Relaxed surfaces of HgCu6BaIn6O14 (R-3)

Miller indices refer to the conventional cell with roughly a = 9.1 Å, c = 17.5 Å. A slab's termination, or an adsorbate's site, needn't be the most stable one. Unless it was free, the lattice is the bulk crystal's, which may come from another functional.

A (12-32) slab (4 Ba, 24 Cu, 4 Hg, 24 In and 56 O atoms), relaxed in r2SCAN with the first 56 atoms held:
112
Lattice="11.9215 0 0 -3.495 12.3279 0 0 0 25.7921" pbc="T T F"
O 5.034 0.997 10.691
O 8.46 3.125 10.826
O -1.005 4.938 10.851
O 4.964 8.306 10.913
O -1.212 11.774 10.882
O 1.986 6.524 10.969
Cu -0.203 10.296 11.236
O 7.711 10.071 11.279
Cu 2.477 11.913 11.324
Cu 9.266 1.622 11.429
In -0.186 6.896 11.412
In 3.089 1.388 11.502
Hg 0 3.28 11.501
Ba 5.961 3.28 11.501
In 8.832 5.171 11.499
In 2.868 8.487 11.528
In 5.559 10.4 11.473
Cu 2.655 4.937 11.573
In -3.309 11.991 11.589
Cu 5.949 6.974 11.677
O 0.716 8.816 11.722
Cu 8.629 8.591 11.765
O 9.935 0.035 12.032
O 9.639 7.113 12.119
O 3.462 10.581 12.088
O 1.005 1.621 12.15
O 3.462 3.434 12.175
O 6.887 5.562 12.31
O -0.105 6.199 13.482
O 3.321 8.328 13.617
O 5.778 10.141 13.642
O 3.32 1.181 13.704
O 9.065 4.649 13.673
O -3.153 11.726 13.76
Cu 10.075 3.171 14.027
O 6.067 2.946 14.07
Cu 0.833 4.788 14.115
Cu 4.127 6.824 14.22
In 6.597 12.099 14.203
In 1.224 1.361 14.319
In 3.915 3.275 14.264
In 9.872 6.591 14.293
Ba 0.822 8.482 14.292
Hg 6.783 8.482 14.292
In 3.693 10.373 14.29
In 6.968 4.865 14.38
Cu -2.484 10.14 14.364
O 10.994 1.69 14.513
Cu 0.81 12.176 14.468
Cu 6.985 1.465 14.556
O 4.797 5.238 14.823
O 1.818 3.455 14.879
O 7.787 6.824 14.941
O 4.5 12.315 14.91
O -1.677 8.636 14.966
O 1.748 10.765 15.101
O 6.584 8.076 8.034
O 0.698 12.172 7.97
O 10.091 3.17 8.153
O 3.81 6.539 8.221
O -1.725 10.329 8.16
O 7.184 1.304 8.341
O 0.908 4.834 8.283
Ba 7.682 10.289 8.352
Cu 4.855 5.074 8.524
In 5.098 1.602 8.656
In 8.067 3.186 8.743
In -1.137 5.081 8.72
Cu 7.522 6.681 8.665
Cu -0.907 8.835 8.736
Hg 1.606 10.495 8.743
O 5.879 3.582 8.773
In 1.844 6.625 8.845
In 4.729 8.362 8.811
In -1.328 12.243 8.804
Cu 11.093 1.814 8.916
Cu 1.826 3.367 8.872
Cu 4.365 12.053 8.899
O 8.655 5.356 9.217
O -0.299 7.139 9.183
O 2.877 1.919 9.29
O 2.585 8.745 9.255
O 5.181 10.498 9.331
O 0.105 0.325 9.431
O 6.678 11.437 16.362
O 1.602 1.264 16.461
O 4.198 3.016 16.537
O 3.906 9.842 16.502
O 7.082 4.623 16.609
O 10.049 6.406 16.575
In 4.939 5.136 16.947
Cu 4.957 8.395 16.92
Cu 7.611 9.948 16.877
Cu -1.077 12.037 16.893
Hg 5.176 1.267 17.049
In 2.054 3.399 16.981
O 0.903 8.18 17.019
In -1.284 8.575 17.05
In 4.616 11.846 16.988
Cu 7.69 2.926 17.057
Cu -0.739 5.08 17.127
In 7.92 6.68 17.073
In 1.684 10.16 17.136
Cu 1.928 6.688 17.268
Ba 11.023 1.473 17.44
O 5.875 6.928 17.509
O -0.401 10.457 17.451
O 8.508 1.433 17.632
O 2.973 5.223 17.571
O 8.613 8.592 17.639
O 0.198 3.686 17.758
O 2.589 11.917 17.822

A (02-21) slab (3 Ba, 18 Cu, 3 Hg, 18 In and 42 O atoms), relaxed in r2SCAN with the first 28 atoms held:
84
Lattice="8.9922 0 0 -4.4961 11.999 0 0 0 26.8532" pbc="T T F"
Hg 4.496 5.157 11.702
O 4.496 7.154 12.144
In -2.571 8.206 12.053
O 7.406 3.217 12.183
O -0.684 9.208 12.221
In 5.733 1.851 12.514
Cu -0.672 10.992 12.521
Cu -1.512 4.969 12.63
O 3.808 0.812 12.667
O 2.522 9.02 12.911
O -1.286 6.709 13.13
In 0.688 7.729 13.061
O 2.271 2.961 13.34
Cu 2.313 10.754 13.439
Ba 0 1.736 13.602
Cu 2.184 4.717 13.766
O 6.721 0.512 13.864
In 3.808 7.742 14.144
O -3.21 8.763 14.075
O 1.974 6.451 14.293
O 5.184 2.66 14.538
Cu -2.984 10.503 14.574
In 3.26 1.622 14.69
Cu 5.168 4.479 14.684
O 1.586 0.255 15.022
O 5.18 6.263 14.983
O 0 8.318 15.061
In -1.925 7.266 15.152
O 3.735 4.014 8.24
O 0.143 2.218 8.265
O -1.89 9.99 8.364
Hg 4.475 11.812 8.441
In 1.965 3.009 8.48
Cu 3.901 5.786 8.759
Cu -1.729 11.718 8.889
O 3.913 7.592 9.026
In 5.569 8.811 8.981
O 6.794 3.916 9.224
O 3.25 1.468 9.342
In 5.094 2.732 9.312
Ba 0.101 8.587 9.303
Cu 6.67 5.646 9.744
O 2.137 9.859 9.796
Cu 2.175 11.6 10.046
O -2.16 7.434 10.057
In -0.734 2.689 10.204
O 6.423 1.37 10.376
O 1.327 3.651 10.422
Cu 1.481 5.4 10.848
In 3.169 8.45 10.917
O 5.1 9.54 10.946
O 1.428 7.172 11.131
Cu -3.874 11.358 11.05
O 0.642 1.162 11.156
O 4.427 3.155 11.297
In 2.544 2.067 11.414
Hg 0.036 10.314 15.423
In 6.463 1.412 15.798
O 4.579 0.302 15.864
O -0.623 2.33 16.058
O 3.076 8.292 16.076
Cu -0.605 4.113 16.265
O -0.602 5.934 16.288
In 1.33 7.024 16.289
Cu 3.007 10.07 16.324
O 3.151 11.818 16.728
O 2.596 2.106 16.779
Cu 2.37 3.883 17.004
In 0.731 0.833 17.053
O -2.359 8.061 17.127
O 2.311 5.593 17.399
Cu -2.155 9.848 17.422
O 5.757 2 17.825
In 3.928 0.755 17.858
Ba 4.414 6.767 17.855
O -2.253 11.568 17.941
Cu 6.274 3.751 18.2
In -1.084 6.725 18.218
O 0.583 7.902 18.177
Cu 0.586 9.706 18.43
In 7.054 0.44 18.72
O 6.482 5.447 18.814
O 0.768 11.469 18.94
O -0.117 1.116 18.963
